Relaxed structures from a DFT study of a free-standing (100) film of 6 cation layers cut from antipolar orthorhombic (Pbca) Hf0.5Zr0.5O2; indexed on a 10.0 × 5.2 × 5.1 Å cell, Hf and Zr in alternate planes, with 4 H2O taken up on each face per 27 Å² cell

They can include metastable forms, forms that only their symmetry keeps from distorting, and reference structures, such as a clean host or a free molecule. Many lattices were held, and may come from another functional. Learned potentials proposed many of the starting structures, and made any amorphous part.

A film (16 H, 6 Hf, 32 O and 6 Zr atoms), relaxed in r2SCAN+rVV10:
60
Lattice="5.0634 0 0 0 5.2385 0 0 0 34.2" pbc="T T F"
H 0.604 3.848 6.981
H 3.134 4.025 6.987
O 1.506 3.895 7.359
O 4.038 3.975 7.361
H 4.013 3.123 7.857
H 1.475 4.736 7.874
H 2.399 1.088 8.932
H 4.954 1.514 8.918
O 1.545 0.658 9.132
O 4.092 1.942 9.1
H 1.733 3.221 9.057
H 4.276 4.643 9.072
O 1.887 3.272 10.028
O 4.43 4.58 10.041
Zr 3.809 2.756 10.928
Hf 1.268 5.056 10.946
O 2.56 1.213 11.858
O 0.045 1.36 11.86
O 0.027 3.869 12.309
O 2.542 3.944 12.313
Zr 3.841 0.149 13.249
Hf 1.314 2.424 13.239
O 0.683 0.657 14.202
O 3.201 1.966 14.174
O 0.677 3.276 14.981
O 3.197 4.586 15.011
Zr 3.835 2.774 15.937
Hf 1.305 5.037 15.946
O 0.013 1.226 16.872
O 2.526 1.346 16.869
O 2.55 3.846 17.326
O 0.037 3.965 17.328
Zr 3.792 0.155 18.26
Hf 1.258 2.417 18.252
O 1.887 0.657 19.216
O 4.43 1.967 19.186
O 1.882 3.277 19.995
O 4.427 4.586 20.023
Zr 3.786 2.769 20.949
Hf 1.251 5.045 20.958
O 0.022 1.326 21.885
O 2.536 1.251 21.888
O 0.005 3.834 22.34
O 2.52 3.981 22.337
Zr 3.82 0.139 23.269
Hf 1.298 2.439 23.251
O 0.679 0.656 24.17
O 3.2 1.965 24.154
H 0.835 0.605 25.14
H 3.357 2.029 25.123
O 1.022 3.283 25.064
O 3.539 4.566 25.099
H 0.167 3.711 25.265
H 2.676 4.139 25.282
H 3.624 0.516 26.341
H 1.101 2.127 26.322
O 1.07 1.288 26.84
O 3.602 1.37 26.832
H 1.972 1.243 27.219
H 4.507 1.419 27.206

A film (16 H, 6 Hf, 32 O and 6 Zr atoms), relaxed in r2SCAN+rVV10:
60
Lattice="5.0634 0 0 0 5.2385 0 0 0 34.2" pbc="T T F"
H 0.58 3.875 6.977
H 3.109 4.057 6.986
O 1.481 3.917 7.357
O 4.013 4.008 7.361
H 3.99 3.155 7.854
H 1.451 4.758 7.873
H 2.38 1.11 8.927
H 4.936 1.538 8.91
O 1.527 0.68 9.127
O 4.074 1.965 9.093
H 1.714 3.241 9.053
H 4.255 4.669 9.07
O 1.869 3.292 10.023
O 4.412 4.602 10.039
Zr 3.792 2.776 10.923
Hf 1.251 5.076 10.941
O 2.544 1.232 11.852
O 0.029 1.379 11.855
O 0.012 3.888 12.305
O 2.526 3.963 12.308
Zr 3.826 0.166 13.244
Hf 1.298 2.443 13.234
O 0.668 0.675 14.196
O 3.185 1.984 14.169
O 0.662 3.293 14.976
O 3.183 4.604 15.006
Zr 3.821 2.79 15.932
Hf 1.291 5.054 15.94
O 5.062 1.243 16.866
O 2.512 1.363 16.864
O 2.536 3.863 17.32
O 0.023 3.982 17.323
Hf 1.244 2.434 18.246
Zr 3.777 0.171 18.255
O 1.872 0.674 19.21
O 4.415 1.984 19.18
O 1.868 3.293 19.99
O 4.413 4.603 20.018
Zr 3.773 2.785 20.943
Hf 1.238 5.061 20.952
O 0.009 1.342 21.878
O 2.523 1.268 21.881
O 5.056 3.851 22.334
O 2.508 3.998 22.331
Hf 1.286 2.456 23.245
Zr 3.809 0.156 23.263
O 3.189 1.984 24.146
O 0.668 0.672 24.164
H 0.794 0.632 25.139
H 3.318 2.04 25.121
O 1.021 3.294 25.063
O 3.538 4.591 25.098
H 0.168 3.727 25.261
H 2.675 4.162 25.278
H 3.56 0.546 26.341
H 1.034 2.133 26.323
O 1.018 1.292 26.84
O 3.549 1.401 26.833
H 0.116 1.299 27.223
H 2.65 1.406 27.222

A film (16 H, 6 Hf, 32 O and 6 Zr atoms), relaxed in r2SCAN+rVV10:
60
Lattice="5.0634 0 0 0 5.2385 0 0 0 34.2" pbc="T T F"
H 0.648 3.842 6.997
H 3.853 0.493 7.149
H 3.136 4.356 7.099
O 4.005 4.785 7.259
O 1.513 3.857 7.433
H 1.445 4.688 7.984
H 4.913 1.6 8.896
H 2.378 1.094 8.952
O 1.524 0.645 9.109
O 4.03 1.982 9.065
H 1.692 3.171 9.089
H 4.267 4.691 9.061
O 4.405 4.599 10.03
O 1.835 3.258 10.055
Zr 3.787 2.77 10.897
Hf 1.239 5.068 10.953
O 2.54 1.224 11.843
O 0.023 1.375 11.844
O 0.006 3.885 12.297
O 2.524 3.959 12.304
Zr 3.82 0.164 13.237
Hf 1.295 2.44 13.223
O 0.667 0.67 14.184
O 3.182 1.981 14.159
O 0.661 3.29 14.966
O 3.181 4.602 14.999
Zr 3.817 2.788 15.922
Hf 1.287 5.051 15.93
O 5.059 1.241 16.855
O 2.509 1.361 16.853
O 2.532 3.861 17.31
O 0.019 3.98 17.312
Zr 3.773 0.17 18.243
Hf 1.24 2.433 18.235
O 1.868 0.673 19.199
O 4.41 1.984 19.168
O 1.862 3.293 19.979
O 4.408 4.602 20.006
Zr 3.768 2.785 20.931
Hf 1.232 5.062 20.941
O 0.004 1.344 21.867
O 2.518 1.269 21.87
O 5.049 3.853 22.322
O 2.501 3.999 22.319
Hf 1.279 2.458 23.233
Zr 3.801 0.158 23.251
O 3.18 1.985 24.135
O 0.658 0.677 24.154
O 1.002 3.306 25.044
H 0.811 0.629 25.125
H 3.336 2.05 25.104
O 3.519 4.587 25.082
H 0.148 3.734 25.244
H 2.656 4.16 25.263
H 3.597 0.54 26.323
H 1.074 2.154 26.303
O 1.041 1.317 26.825
O 3.573 1.396 26.81
H 1.943 1.272 27.203
H 4.477 1.449 27.185
